Trigonal BaSr2Tl4O9 from first principles

BaSr2Tl4O9 was derived from Ba3In4O9 (R32; itself a constructed crystal) by replacing 66.7% of the Ba by Sr in an ordered pattern, then replacing In by Tl.

Structure relaxed by PBEsol in our DFT code. Also run on that structure: the hybrid HSE06 (our DFT code). Relaxed separately: the machine-learned potential MACE-MPA-0+D3(BJ).

Computing times, on virtual CPUs of a shared AMD EPYC server
Method | k-points | One run
PBEsol (our DFT code) | 5×5×5 | 82 s on 1 CPU
r2SCAN (our DFT code) | 5×5×5 | 44 s on 1 CPU
HLE17 (VASP) | 5×5×5 | not given
revM06 (VASP) | 3×3×3 | not given
HSE06 (our DFT code) | 3×3×3 | 67 s on 2 CPUs
MACE-MPA-0+D3(BJ) | n/a | under 1 s on 1 CPU
One run is the wall time to compute the 16-atom cell from scratch, at fixed geometry with those k-points, plus any analysis of its bands, orbitals and charges, which differs between methods.

A machine-learned potential finds that this structure, once disturbed, distorts and gains at least 32 meV per atom. Spin-orbit coupling is left out of the properties listed below, though the crystal holds Tl.

The crystal is trigonal (R32). Its primitive cell in fractional coordinates:
a, b, c = 5.967, 5.967, 9.085 Å; α, β, γ = 109.17°, 109.17°, 60°
O 0.4281 0.5719 0
O 0 0.4281 0
O 0.5719 0 0
O 0.4593 0.0422 0.331
O 0.8295 0.4593 0.331
O 0.0422 0.8295 0.331
O 0.1705 0.9578 0.669
O 0.9578 0.5407 0.669
O 0.5407 0.1705 0.669
Tl 0.1574 0.1574 0.4722
Tl 0.8426 0.8426 0.5278
Tl 0.2801 0.2801 0.8404
Tl 0.7199 0.7199 0.1596
Ba 0 0 0
Sr 0.4105 0.4105 0.2316
Sr 0.5895 0.5895 0.7684

Property | PBEsol | HSE06 | MACE-MPA-0+D3(BJ)
Band gap (eV) | 0.28 | 1.10 | n/a
Formation energy (eV/atom) | −1.482 | n/a | −1.653
Volume per atom (Å³) | 16.20 | n/a | 16.52
Highest TO phonon at Γ (cm⁻¹) | 547 | n/a | 518

The PBEsol gap is so narrow that the bands may be crossed or inverted. revM06 typically makes a semiconductor's gap 1.3 eV too wide. The hybrid revM06 in the program VASP disagrees on the band gap, giving 2.79 eV.

At 0 K, PBEsol finds it unstable against strain.